Relaxed structures from a DFT study of an adlayer of NH2 on Si-terminated tetragonal WSi2(112)

They can include metastable forms and reference structures, such as a clean host or a free molecule. Learned potentials proposed many of the starting structures, and made any amorphous part.

A slab (H28N14Si60W24), relaxed in rev-vdW-DF2 with the first 48 atoms held:
126
Lattice="12.8777 0 0 -3.2607 9.6582 0 0 0 25" pbc="T T F"
Si 3.079 3.092 6
Si 9.518 3.092 6
Si -0.154 6.311 6
Si 6.285 6.311 6
Si 3.051 9.531 6
Si 9.49 9.531 6
Si 5.51 2.3 6.67
Si 11.949 2.3 6.67
Si 2.276 5.519 6.67
Si 8.715 5.519 6.67
Si -0.957 8.739 6.67
Si 5.482 8.739 6.67
W 1.479 1.485 7.322
W 7.918 1.485 7.322
W 4.685 4.705 7.322
W 11.124 4.705 7.322
W 1.451 7.924 7.322
W 7.89 7.924 7.322
Si 3.887 0.671 7.973
Si 10.326 0.671 7.973
Si 0.654 3.89 7.973
Si 7.093 3.89 7.973
Si 3.86 7.109 7.973
Si 10.299 7.109 7.973
Si 3.085 3.098 8.643
Si 9.524 3.098 8.643
Si -0.148 6.317 8.643
Si 6.29 6.317 8.643
Si 3.057 9.537 8.643
Si 9.496 9.537 8.643
W 5.493 2.283 9.294
W 11.932 2.283 9.294
W 2.26 5.503 9.294
W 8.699 5.503 9.294
W -0.973 8.722 9.294
W 5.465 8.722 9.294
Si 1.462 1.468 9.946
Si 7.901 1.468 9.946
Si 4.668 4.688 9.946
Si 11.107 4.688 9.946
Si 1.435 7.907 9.946
Si 7.874 7.907 9.946
Si 3.893 0.676 10.616
Si 10.332 0.676 10.616
Si 0.66 3.896 10.616
Si 7.099 3.896 10.616
Si 3.866 7.115 10.616
Si 10.304 7.115 10.616
W 9.492 3.077 11.228
W 6.265 6.303 11.221
W 3.041 9.516 11.241
W 3.07 3.086 11.282
W -0.16 6.302 11.275
W 9.5 9.535 11.301
Si -0.976 8.719 11.906
Si 5.403 8.761 11.914
Si 11.92 2.299 12.01
Si 2.273 5.495 12.008
Si 8.714 5.488 11.999
Si 5.536 2.22 12.081
Si 1.495 1.509 12.583
Si 7.941 1.534 12.575
Si 4.69 4.717 12.611
Si 1.462 7.887 12.618
Si 11.076 4.702 12.729
Si 7.844 7.852 12.672
W 3.893 0.638 13.221
W 10.329 0.672 13.164
W 0.652 3.931 13.2
W 7.11 3.965 13.237
W 3.898 7.176 13.2
W 10.315 7.165 13.167
Si 6.289 6.31 13.722
Si 3.074 2.963 13.811
Si 9.504 3.103 13.78
Si -0.126 6.294 13.837
Si 9.363 9.357 13.84
Si -0.73 8.534 14.515
Si 5.747 8.602 14.483
Si 2.59 8.948 14.535
H 7.423 1.189 14.9
Si 2.218 4.751 14.978
Si 5.051 1.728 15.14
Si 11.459 1.666 15.138
N -0.474 3.238 15.132
H 1.076 1.3 15.201
N 6.022 3.27 15.164
N 3.409 6.101 15.157
N 9.551 6.306 15.177
H -1.127 4.019 15.255
N 0.213 0.753 15.36
N 6.637 0.762 15.428
H 5.457 4.08 15.432
Si 8.148 5.09 15.364
H 4.292 5.736 15.539
H 10.381 5.867 15.594
H 3.076 6.813 15.848
H 9.33 7.109 15.778
H 6.728 3.176 15.918
H 0.198 3.268 15.92
H 1.305 7.664 16.073
H 0.411 0.12 16.151
N 2.123 8.279 16.16
N 5.678 8.603 16.239
H 6.702 6.83 16.346
N -1.035 8.552 16.284
H 7.006 0.509 16.352
H 9.487 3.351 16.415
N 6.992 5.857 16.489
N 8.66 3.913 16.617
N 1.809 4.297 16.663
N 10.816 1.466 16.77
N 4.35 1.593 16.771
H 3.35 1.799 16.811
H -1.181 7.657 16.755
H 5.009 8.075 16.799
H 1.833 9.029 16.8
H -0.385 9.124 16.83
H 6.362 9.129 16.784
H 9.806 1.514 16.895
H 1.164 4.947 17.123
H 2.615 4.189 17.284
H 4.819 2.106 17.524
H 7.136 5.701 17.489
H 11.294 1.891 17.567
H 8.732 4.266 17.575

A slab (H28N14Si60W24), relaxed in rev-vdW-DF2 with the first 48 atoms held:
126
Lattice="12.8777 0 0 -3.2607 9.6582 0 0 0 25" pbc="T T F"
Si 3.079 3.092 6
Si 9.518 3.092 6
Si -0.154 6.311 6
Si 6.285 6.311 6
Si 3.051 9.531 6
Si 9.49 9.531 6
Si 5.51 2.3 6.67
Si 11.949 2.3 6.67
Si 2.276 5.519 6.67
Si 8.715 5.519 6.67
Si -0.957 8.739 6.67
Si 5.482 8.739 6.67
W 1.479 1.485 7.322
W 7.918 1.485 7.322
W 4.685 4.705 7.322
W 11.124 4.705 7.322
W 1.451 7.924 7.322
W 7.89 7.924 7.322
Si 3.887 0.671 7.973
Si 10.326 0.671 7.973
Si 0.654 3.89 7.973
Si 7.093 3.89 7.973
Si 3.86 7.109 7.973
Si 10.299 7.109 7.973
Si 3.085 3.098 8.643
Si 9.524 3.098 8.643
Si -0.148 6.317 8.643
Si 6.29 6.317 8.643
Si 3.057 9.537 8.643
Si 9.496 9.537 8.643
W 5.493 2.283 9.294
W 11.932 2.283 9.294
W 2.26 5.503 9.294
W 8.699 5.503 9.294
W -0.973 8.722 9.294
W 5.465 8.722 9.294
Si 1.462 1.468 9.946
Si 7.901 1.468 9.946
Si 4.668 4.688 9.946
Si 11.107 4.688 9.946
Si 1.435 7.907 9.946
Si 7.874 7.907 9.946
Si 3.893 0.676 10.616
Si 10.332 0.676 10.616
Si 0.66 3.896 10.616
Si 7.099 3.896 10.616
Si 3.866 7.115 10.616
Si 10.304 7.115 10.616
W 9.509 3.075 11.248
W -0.176 6.303 11.229
W 9.483 9.525 11.246
W 3.067 3.088 11.261
W 6.29 6.311 11.316
W 3.045 9.513 11.253
Si -1.037 8.75 11.902
Si 5.472 8.716 11.91
Si 5.488 2.281 11.976
Si 2.268 5.513 12.008
Si 8.708 5.497 12.024
Si 11.963 2.253 12.073
Si 1.501 1.537 12.544
Si 7.908 7.94 12.585
Si 7.899 1.468 12.702
Si 4.649 4.669 12.691
Si 11.096 4.697 12.684
Si 1.439 7.883 12.704
W 3.872 0.645 13.126
W 10.345 0.657 13.199
W 7.121 3.885 13.198
W 3.894 7.165 13.181
W 10.315 7.195 13.21
W 0.688 3.981 13.26
Si -0.159 6.329 13.722
Si 3.04 3.127 13.809
Si 9.547 3.093 13.789
Si 2.971 9.539 13.796
Si 6.098 6.183 13.882
Si -0.721 8.619 14.47
Si 5.239 9.145 14.52
Si 9.041 9.075 14.464
H 0.96 1.408 14.754
Si 4.724 1.89 15.001
Si 11.457 1.853 15.097
N 6.263 2.845 15.106
Si 8.25 5.036 15.107
N 9.735 6.109 15.145
N -0.424 3.368 15.206
N 3.063 6.39 15.19
N 0.229 0.911 15.297
H 7.01 2.163 15.314
Si 1.706 5.127 15.383
H 10.536 5.518 15.381
H -0.956 4.195 15.485
N 7.021 6.402 15.529
H 3.871 6.04 15.717
H 2.751 7.233 15.688
H 7.481 7.332 15.84
H 6.281 3.48 15.916
H 9.617 6.761 15.926
H 0.275 3.232 15.96
H 0.652 0.682 16.204
N 8.512 8.548 16.176
H 6.396 6.095 16.285
H 0.317 6.884 16.324
N -0.811 8.7 16.254
N 5.115 9.224 16.301
H 3.005 3.354 16.476
N 0.544 5.907 16.507
N 2.218 3.978 16.649
H 8.052 9.363 16.617
N 4.432 1.633 16.71
N 10.749 1.706 16.707
N 8.209 4.258 16.709
H 4.258 8.887 16.745
H 0.025 9.049 16.729
H 9.778 1.393 16.779
H 8.813 3.438 16.808
H -1.214 7.923 16.783
H 9.333 8.385 16.776
H 5.927 8.903 16.832
H 3.518 1.33 17.037
H 4.945 2.135 17.433
H 11.038 2.288 17.491
H 8.37 4.876 17.507
H 0.717 5.787 17.509
H 2.269 4.325 17.609

A slab (H28N14Si60W24), relaxed in rev-vdW-DF2 with the first 48 atoms held:
126
Lattice="12.8777 0 0 -3.2607 9.6582 0 0 0 25" pbc="T T F"
Si 3.079 3.092 6
Si 9.518 3.092 6
Si -0.154 6.311 6
Si 6.285 6.311 6
Si 3.051 9.531 6
Si 9.49 9.531 6
Si 5.51 2.3 6.67
Si 11.949 2.3 6.67
Si 2.276 5.519 6.67
Si 8.715 5.519 6.67
Si -0.957 8.739 6.67
Si 5.482 8.739 6.67
W 1.479 1.485 7.322
W 7.918 1.485 7.322
W 4.685 4.705 7.322
W 11.124 4.705 7.322
W 1.451 7.924 7.322
W 7.89 7.924 7.322
Si 3.887 0.671 7.973
Si 10.326 0.671 7.973
Si 0.654 3.89 7.973
Si 7.093 3.89 7.973
Si 3.86 7.109 7.973
Si 10.299 7.109 7.973
Si 3.085 3.098 8.643
Si 9.524 3.098 8.643
Si -0.148 6.317 8.643
Si 6.29 6.317 8.643
Si 3.057 9.537 8.643
Si 9.496 9.537 8.643
W 5.493 2.283 9.294
W 11.932 2.283 9.294
W 2.26 5.503 9.294
W 8.699 5.503 9.294
W -0.973 8.722 9.294
W 5.465 8.722 9.294
Si 1.462 1.468 9.946
Si 7.901 1.468 9.946
Si 4.668 4.688 9.946
Si 11.107 4.688 9.946
Si 1.435 7.907 9.946
Si 7.874 7.907 9.946
Si 3.893 0.676 10.616
Si 10.332 0.676 10.616
Si 0.66 3.896 10.616
Si 7.099 3.896 10.616
Si 3.866 7.115 10.616
Si 10.304 7.115 10.616
W 6.266 6.303 11.222
W 3.042 9.518 11.241
W 3.069 3.084 11.259
W 9.506 3.088 11.273
W -0.154 6.307 11.297
W 9.482 9.515 11.252
Si -0.964 8.695 11.914
Si 5.395 8.752 11.904
Si 11.934 2.287 11.976
Si 2.253 5.513 12.028
Si 8.705 5.513 12.009
Si 5.539 2.232 12.067
Si 7.937 1.524 12.579
Si 4.681 4.722 12.617
Si 1.461 7.914 12.579
Si 1.426 1.466 12.715
Si 11.097 4.699 12.668
Si 7.884 7.882 12.707
W 10.316 0.641 13.122
W 3.901 0.647 13.196
W 0.674 3.928 13.213
W 7.119 3.966 13.249
W 3.891 7.18 13.203
W 10.323 7.17 13.192
Si 6.296 6.316 13.719
Si 3.139 2.987 13.752
Si 9.479 3.129 13.824
Si 9.413 9.555 13.804
Si -0.425 6.087 14.104
Si 5.744 8.6 14.457
Si 2.527 8.953 14.511
Si -1.185 9.109 14.513
Si 2.301 4.752 14.946
H 7.408 1.175 14.954
Si 11.178 1.9 14.986
Si 5.038 1.747 15.122
N -0.241 3.005 15.104
N 6.014 3.285 15.147
N 3.424 6.139 15.193
N 9.471 6.367 15.203
N 6.596 0.756 15.444
H 5.426 4.086 15.395
Si 8.105 5.124 15.4
H 0.505 2.437 15.53
H 4.318 5.824 15.596
H -0.458 3.784 15.743
H 10.292 6.014 15.719
H 9.168 7.208 15.71
H 6.703 3.207 15.921
N -0.38 6.197 15.869
H 3.033 6.852 15.857
H 1.211 7.67 16.032
N 2.021 8.296 16.122
N 5.684 8.618 16.236
H -0.757 7.041 16.323
N -1.266 9.09 16.286
H 6.891 0.518 16.396
H 0.319 5.716 16.446
H 6.73 6.908 16.439
H 9.249 3.208 16.492
N 6.91 5.898 16.489
N 10.913 1.567 16.696
N 8.551 3.935 16.654
N 1.984 4.402 16.661
H 4.902 8.14 16.694
H 5.822 9.536 16.663
N 4.336 1.652 16.76
H 3.415 2.096 16.802
H 1.719 9.036 16.765
H -2.171 9.123 16.756
H -0.566 9.652 16.778
H 10.844 0.585 16.965
H 1.498 3.566 16.979
H 11.419 2.089 17.411
H 2.672 4.692 17.355
H 4.908 2.08 17.496
H 6.946 5.62 17.472
H 8.637 4.274 17.613

A slab (H32N16Si60W24), relaxed in rev-vdW-DF2 with the first 48 atoms held:
132
Lattice="12.8777 0 0 -3.2607 9.6582 0 0 0 25" pbc="T T F"
Si 3.079 3.092 6
Si 9.518 3.092 6
Si -0.154 6.311 6
Si 6.285 6.311 6
Si 3.051 9.531 6
Si 9.49 9.531 6
Si 5.51 2.3 6.67
Si 11.949 2.3 6.67
Si 2.276 5.519 6.67
Si 8.715 5.519 6.67
Si -0.957 8.739 6.67
Si 5.482 8.739 6.67
W 1.479 1.485 7.322
W 7.918 1.485 7.322
W 4.685 4.705 7.322
W 11.124 4.705 7.322
W 1.451 7.924 7.322
W 7.89 7.924 7.322
Si 3.887 0.671 7.973
Si 10.326 0.671 7.973
Si 0.654 3.89 7.973
Si 7.093 3.89 7.973
Si 3.86 7.109 7.973
Si 10.299 7.109 7.973
Si 3.085 3.098 8.643
Si 9.524 3.098 8.643
Si -0.148 6.317 8.643
Si 6.29 6.317 8.643
Si 3.057 9.537 8.643
Si 9.496 9.537 8.643
W 5.493 2.283 9.294
W 11.932 2.283 9.294
W 2.26 5.503 9.294
W 8.699 5.503 9.294
W -0.973 8.722 9.294
W 5.465 8.722 9.294
Si 1.462 1.468 9.946
Si 7.901 1.468 9.946
Si 4.668 4.688 9.946
Si 11.107 4.688 9.946
Si 1.435 7.907 9.946
Si 7.874 7.907 9.946
Si 3.893 0.676 10.616
Si 10.332 0.676 10.616
Si 0.66 3.896 10.616
Si 7.099 3.896 10.616
Si 3.866 7.115 10.616
Si 10.304 7.115 10.616
W 3.061 3.078 11.233
W -0.173 6.308 11.234
W 3.043 9.511 11.244
W 9.508 3.07 11.25
W 6.283 6.316 11.282
W 9.481 9.52 11.251
Si 5.415 8.734 11.91
Si -1.029 8.752 11.92
Si 2.265 5.498 12.003
Si 8.713 5.489 12.006
Si 5.509 2.216 12.053
Si 11.965 2.24 12.07
Si 1.513 1.535 12.552
Si 7.936 1.513 12.55
Si 1.461 7.918 12.625
Si 7.902 7.912 12.576
Si 4.637 4.668 12.659
Si 11.102 4.706 12.674
W 10.327 0.633 13.209
W 3.884 0.651 13.204
W 7.108 3.918 13.171
W 0.668 3.97 13.243
W 3.905 7.178 13.244
W 10.308 7.186 13.201
Si -0.126 6.351 13.72
Si 3.047 3.087 13.781
Si 9.521 3.066 13.778
Si 6.202 6.207 13.841
Si -0.771 8.606 14.505
Si 5.496 8.78 14.492
Si 2.605 9.029 14.539
Si 9.059 9.066 14.454
H 0.934 1.434 14.748
H 7.352 1.411 14.775
Si 5 1.796 15.101
Si 11.432 1.827 15.098
N 5.938 3.354 15.143
Si 8.35 4.949 15.092
N 9.777 6.092 15.147
N -0.47 3.347 15.183
N 3.21 6.098 15.174
N 0.22 0.912 15.292
N 6.638 0.908 15.336
H 5.283 4.13 15.257
H 3.976 5.441 15.342
H -1.026 4.162 15.444
Si 1.702 5.029 15.37
H 10.607 5.562 15.425
N 7.1 6.281 15.563
H 0.221 3.23 15.95
H 6.598 3.365 15.948
H 3.234 6.793 15.941
H 9.585 6.757 15.905
H 7.545 7.192 15.897
H 0.667 0.672 16.186
H 7.065 0.708 16.25
N 2.298 8.457 16.225
N 8.571 8.517 16.178
H 6.433 5.981 16.285
H 0.077 6.679 16.266
H 1.619 7.697 16.315
N -0.974 8.627 16.289
N 5.396 8.766 16.272
H 2.965 3.267 16.469
N 0.585 5.832 16.512
N 2.132 3.832 16.635
N 8.351 4.085 16.649
H 8.077 9.309 16.611
N 10.672 1.773 16.689
H 9.079 3.364 16.743
H 4.596 8.285 16.699
H 9.427 8.439 16.747
H 9.845 1.19 16.827
N 4.379 1.61 16.757
H -1.374 7.826 16.783
H 6.247 8.633 16.816
H -0.195 9.007 16.831
H 1.965 9.233 16.812
H 3.381 1.451 16.879
H 4.749 2.179 17.521
H 8.349 4.665 17.491
H 0.766 5.802 17.517
H 11.145 2.008 17.561
H 2.153 4.167 17.601

A slab (H32N16Si60W24), relaxed in rev-vdW-DF2 with the first 48 atoms held:
132
Lattice="12.8777 0 0 -3.2607 9.6582 0 0 0 25" pbc="T T F"
Si 3.079 3.092 6
Si 9.518 3.092 6
Si -0.154 6.311 6
Si 6.285 6.311 6
Si 3.051 9.531 6
Si 9.49 9.531 6
Si 5.51 2.3 6.67
Si 11.949 2.3 6.67
Si 2.276 5.519 6.67
Si 8.715 5.519 6.67
Si -0.957 8.739 6.67
Si 5.482 8.739 6.67
W 1.479 1.485 7.322
W 7.918 1.485 7.322
W 4.685 4.705 7.322
W 11.124 4.705 7.322
W 1.451 7.924 7.322
W 7.89 7.924 7.322
Si 3.887 0.671 7.973
Si 10.326 0.671 7.973
Si 0.654 3.89 7.973
Si 7.093 3.89 7.973
Si 3.86 7.109 7.973
Si 10.299 7.109 7.973
Si 3.085 3.098 8.643
Si 9.524 3.098 8.643
Si -0.148 6.317 8.643
Si 6.29 6.317 8.643
Si 3.057 9.537 8.643
Si 9.496 9.537 8.643
W 5.493 2.283 9.294
W 11.932 2.283 9.294
W 2.26 5.503 9.294
W 8.699 5.503 9.294
W -0.973 8.722 9.294
W 5.465 8.722 9.294
Si 1.462 1.468 9.946
Si 7.901 1.468 9.946
Si 4.668 4.688 9.946
Si 11.107 4.688 9.946
Si 1.435 7.907 9.946
Si 7.874 7.907 9.946
Si 3.893 0.676 10.616
Si 10.332 0.676 10.616
Si 0.66 3.896 10.616
Si 7.099 3.896 10.616
Si 3.866 7.115 10.616
Si 10.304 7.115 10.616
W 3.068 3.067 11.232
W 9.505 3.073 11.226
W 6.26 6.299 11.224
W 3.036 9.519 11.248
W -0.174 6.303 11.271
W 9.497 9.54 11.303
Si 5.394 8.75 11.916
Si 11.94 2.299 12.033
Si 2.267 5.489 12.016
Si 8.706 5.471 11.975
Si -0.971 8.718 12.004
Si 5.532 2.245 12.053
Si 7.943 1.542 12.532
Si 1.537 1.524 12.594
Si 7.82 7.85 12.646
Si 1.467 7.921 12.643
Si 4.659 4.673 12.675
Si 11.095 4.695 12.717
W 3.961 0.682 13.232
W 10.313 0.671 13.163
W 7.125 3.959 13.218
W 3.898 7.134 13.198
W 10.261 7.15 13.173
W 0.691 3.925 13.264
Si 6.283 6.294 13.727
Si 3.109 3.083 13.761
Si 9.511 3.107 13.771
Si -0.077 6.288 13.786
Si 9.317 9.355 13.828
Si 5.786 8.55 14.482
Si 2.736 8.97 14.476
H 7.609 1.205 14.733
Si -1.168 8.03 14.909
Si 11.404 1.664 15.133
Si 5.231 1.786 15.071
N 9.479 6.224 15.128
N -0.226 9.53 15.117
H 0.979 1.361 15.221
N -0.495 3.218 15.184
N 6.105 3.333 15.178
N 3.324 5.995 15.177
N 6.822 0.813 15.291
H -1.121 4.016 15.323
Si 8.117 5.018 15.337
N 0.171 0.733 15.354
Si 1.866 4.855 15.41
H 4.167 5.445 15.361
H 5.524 4.119 15.477
H 10.3 5.761 15.534
H 2.556 0.596 15.66
H 9.246 7.011 15.746
H 0.589 9.232 15.713
H 6.808 3.205 15.935
H 3.282 6.704 15.92
H 0.159 3.186 15.989
N 2.131 8.509 16.139
H 0.302 0.15 16.194
H 7.23 0.594 16.209
H 6.756 6.788 16.332
H 1.718 7.582 16.334
N 5.676 8.601 16.256
H 9.451 3.266 16.417
H 0.073 6.27 16.366
H 2.973 2.912 16.506
N 6.996 5.809 16.491
N 2.222 3.605 16.629
N 8.644 3.86 16.607
N 0.943 5.813 16.635
N -1.579 7.875 16.644
N 4.563 1.749 16.728
N 10.79 1.453 16.779
H 5.214 7.866 16.794
H 6.454 9.024 16.768
H 9.783 1.4 16.918
H 2.731 8.763 16.926
H -2.045 7.066 17.05
H 4.453 0.825 17.147
H -0.873 8.211 17.303
H 5.07 2.341 17.389
H 0.805 5.354 17.536
H 7.149 5.659 17.491
H 11.235 1.936 17.561
H 2.269 3.92 17.602
H 8.705 4.21 17.566

A slab (H32N16Si60W24), relaxed in rev-vdW-DF2 with the first 48 atoms held:
132
Lattice="12.8777 0 0 -3.2607 9.6582 0 0 0 25" pbc="T T F"
Si 3.079 3.092 6
Si 9.518 3.092 6
Si -0.154 6.311 6
Si 6.285 6.311 6
Si 3.051 9.531 6
Si 9.49 9.531 6
Si 5.51 2.3 6.67
Si 11.949 2.3 6.67
Si 2.276 5.519 6.67
Si 8.715 5.519 6.67
Si -0.957 8.739 6.67
Si 5.482 8.739 6.67
W 1.479 1.485 7.322
W 7.918 1.485 7.322
W 4.685 4.705 7.322
W 11.124 4.705 7.322
W 1.451 7.924 7.322
W 7.89 7.924 7.322
Si 3.887 0.671 7.973
Si 10.326 0.671 7.973
Si 0.654 3.89 7.973
Si 7.093 3.89 7.973
Si 3.86 7.109 7.973
Si 10.299 7.109 7.973
Si 3.085 3.098 8.643
Si 9.524 3.098 8.643
Si -0.148 6.317 8.643
Si 6.29 6.317 8.643
Si 3.057 9.537 8.643
Si 9.496 9.537 8.643
W 5.493 2.283 9.294
W 11.932 2.283 9.294
W 2.26 5.503 9.294
W 8.699 5.503 9.294
W -0.973 8.722 9.294
W 5.465 8.722 9.294
Si 1.462 1.468 9.946
Si 7.901 1.468 9.946
Si 4.668 4.688 9.946
Si 11.107 4.688 9.946
Si 1.435 7.907 9.946
Si 7.874 7.907 9.946
Si 3.893 0.676 10.616
Si 10.332 0.676 10.616
Si 0.66 3.896 10.616
Si 7.099 3.896 10.616
Si 3.866 7.115 10.616
Si 10.304 7.115 10.616
W 3.06 3.078 11.232
W -0.173 6.308 11.234
W 3.043 9.511 11.242
W 9.508 3.07 11.251
W 6.282 6.316 11.282
W 9.481 9.52 11.252
Si 5.414 8.735 11.912
Si -1.028 8.751 11.92
Si 2.265 5.499 12.003
Si 8.713 5.489 12.006
Si 5.51 2.215 12.055
Si 11.965 2.24 12.07
Si 7.936 1.514 12.549
Si 1.514 1.534 12.552
Si 1.464 7.921 12.627
Si 7.901 7.912 12.578
Si 4.637 4.668 12.659
Si 11.103 4.708 12.671
W 10.327 0.635 13.21
W 3.883 0.65 13.204
W 7.107 3.919 13.172
W 0.67 3.97 13.242
W 3.904 7.179 13.245
W 10.308 7.187 13.2
Si -0.121 6.352 13.722
Si 3.049 3.086 13.777
Si 9.521 3.068 13.778
Si 6.202 6.209 13.841
Si -0.773 8.607 14.507
Si 5.496 8.78 14.493
Si 9.061 9.07 14.452
Si 2.59 9.011 14.566
H 0.927 1.446 14.746
H 7.342 1.393 14.759
Si 4.999 1.793 15.103
Si 11.43 1.825 15.1
N 5.938 3.35 15.145
Si 8.342 4.948 15.095
N 9.767 6.096 15.144
N -0.482 3.357 15.185
N 3.217 6.093 15.171
N 0.218 0.92 15.295
N 6.632 0.899 15.332
H 5.283 4.125 15.265
H 3.983 5.433 15.326
H -1.072 4.16 15.402
Si 1.715 5.024 15.368
H 10.595 5.56 15.413
N 7.093 6.28 15.568
H 6.599 3.357 15.949
H 3.246 6.776 15.946
H 9.578 6.76 15.904
H 7.54 7.19 15.9
H 0.195 3.26 15.968
H 0.676 0.677 16.183
H 7.065 0.715 16.247
N 8.571 8.519 16.176
H 6.423 5.984 16.289
H -0.023 6.56 16.256
N 2.301 8.453 16.251
N -0.982 8.649 16.293
N 5.395 8.768 16.273
H 1.669 7.66 16.421
H 2.891 3.19 16.453
N 2.12 3.831 16.645
N 0.709 5.92 16.552
H 8.065 9.306 16.605
N 10.665 1.78 16.692
H 9.08 3.364 16.749
N 8.352 4.085 16.651
H 4.587 8.297 16.697
H 9.844 1.185 16.822
N 4.375 1.627 16.753
H -1.403 7.843 16.764
H 9.422 8.452 16.753
H 6.242 8.628 16.821
H -0.139 8.912 16.81
H 2.001 9.231 16.85
H 3.403 1.361 16.895
H 0.459 5.449 17.421
H 4.719 2.204 17.521
H 8.336 4.661 17.497
H 11.156 1.968 17.565
H 2.261 4.225 17.579

A slab (H32N16Si60W24), relaxed in rev-vdW-DF2 with the first 48 atoms held:
132
Lattice="12.8777 0 0 -3.2607 9.6582 0 0 0 25" pbc="T T F"
Si 3.079 3.092 6
Si 9.518 3.092 6
Si -0.154 6.311 6
Si 6.285 6.311 6
Si 3.051 9.531 6
Si 9.49 9.531 6
Si 5.51 2.3 6.67
Si 11.949 2.3 6.67
Si 2.276 5.519 6.67
Si 8.715 5.519 6.67
Si -0.957 8.739 6.67
Si 5.482 8.739 6.67
W 1.479 1.485 7.322
W 7.918 1.485 7.322
W 4.685 4.705 7.322
W 11.124 4.705 7.322
W 1.451 7.924 7.322
W 7.89 7.924 7.322
Si 3.887 0.671 7.973
Si 10.326 0.671 7.973
Si 0.654 3.89 7.973
Si 7.093 3.89 7.973
Si 3.86 7.109 7.973
Si 10.299 7.109 7.973
Si 3.085 3.098 8.643
Si 9.524 3.098 8.643
Si -0.148 6.317 8.643
Si 6.29 6.317 8.643
Si 3.057 9.537 8.643
Si 9.496 9.537 8.643
W 5.493 2.283 9.294
W 11.932 2.283 9.294
W 2.26 5.503 9.294
W 8.699 5.503 9.294
W -0.973 8.722 9.294
W 5.465 8.722 9.294
Si 1.462 1.468 9.946
Si 7.901 1.468 9.946
Si 4.668 4.688 9.946
Si 11.107 4.688 9.946
Si 1.435 7.907 9.946
Si 7.874 7.907 9.946
Si 3.893 0.676 10.616
Si 10.332 0.676 10.616
Si 0.66 3.896 10.616
Si 7.099 3.896 10.616
Si 3.866 7.115 10.616
Si 10.304 7.115 10.616
W 3.061 3.07 11.225
W 9.48 9.519 11.236
W 9.514 3.076 11.259
W -0.18 6.312 11.268
W 6.27 6.304 11.252
W 3.039 9.519 11.252
Si 5.403 8.732 11.935
Si 5.519 2.245 12.031
Si 2.26 5.495 12.009
Si 8.703 5.477 11.981
Si -1.032 8.747 12.039
Si 11.984 2.214 12.086
Si 7.929 1.502 12.52
Si 1.539 1.524 12.556
Si 11.129 4.729 12.619
Si 1.453 7.934 12.649
Si 7.887 7.899 12.567
Si 4.652 4.694 12.661
W 10.324 0.623 13.217
W 3.963 0.694 13.231
W 7.091 3.945 13.173
W 3.876 7.136 13.183
W 10.252 7.154 13.212
W 0.674 3.949 13.26
Si 9.525 2.941 13.745
Si 3.097 3.095 13.747
Si -0.09 6.321 13.779
Si 6.333 6.293 13.787
Si 5.73 8.464 14.526
Si 2.742 8.986 14.485
Si 8.924 8.983 14.537
H 7.661 1.211 14.791
H 0.841 1.327 14.765
Si -1.19 8.065 14.937
Si 8.635 4.628 14.971
Si 5.25 1.798 15.063
Si 11.399 1.763 15.146
N 6.049 3.379 15.133
N 9.614 6.091 15.127
N -0.238 9.564 15.107
N -0.515 3.308 15.196
H 5.345 4.109 15.245
N 3.317 6.017 15.167
N 6.851 0.841 15.327
H 4.16 5.461 15.323
N 0.153 0.818 15.358
H -1.117 4.115 15.374
Si 1.868 4.877 15.396
H 2.536 0.638 15.632
H 10.441 5.833 15.679
H 9.062 6.811 15.694
H 0.577 9.254 15.694
H 6.712 3.448 15.936
H 3.301 6.722 15.916
H 0.159 3.241 15.982
N 2.162 8.503 16.142
N 8.471 8.317 16.172
H 0.554 0.669 16.292
H 7.178 0.725 16.294
H 0.075 6.278 16.345
H 1.747 7.588 16.384
N 5.574 8.381 16.358
H 2.993 2.957 16.486
H 7.539 8.562 16.515
N 2.226 3.629 16.623
N 8.384 4.054 16.639
N 0.948 5.835 16.628
H 4.588 8.43 16.64
N 4.588 1.787 16.72
N 10.612 1.755 16.731
H 5.897 7.468 16.698
N -1.468 7.881 16.696
H 10.016 0.933 16.881
H 9.054 3.314 16.903
H 9.159 8.563 16.889
H 2.453 8.996 16.984
H -2.037 7.141 17.101
H 4.243 0.933 17.152
H -0.664 8.052 17.303
H 5.123 2.317 17.409
H 8.339 4.763 17.373
H 0.791 5.353 17.515
H 11.203 1.895 17.555
H 2.303 3.967 17.587
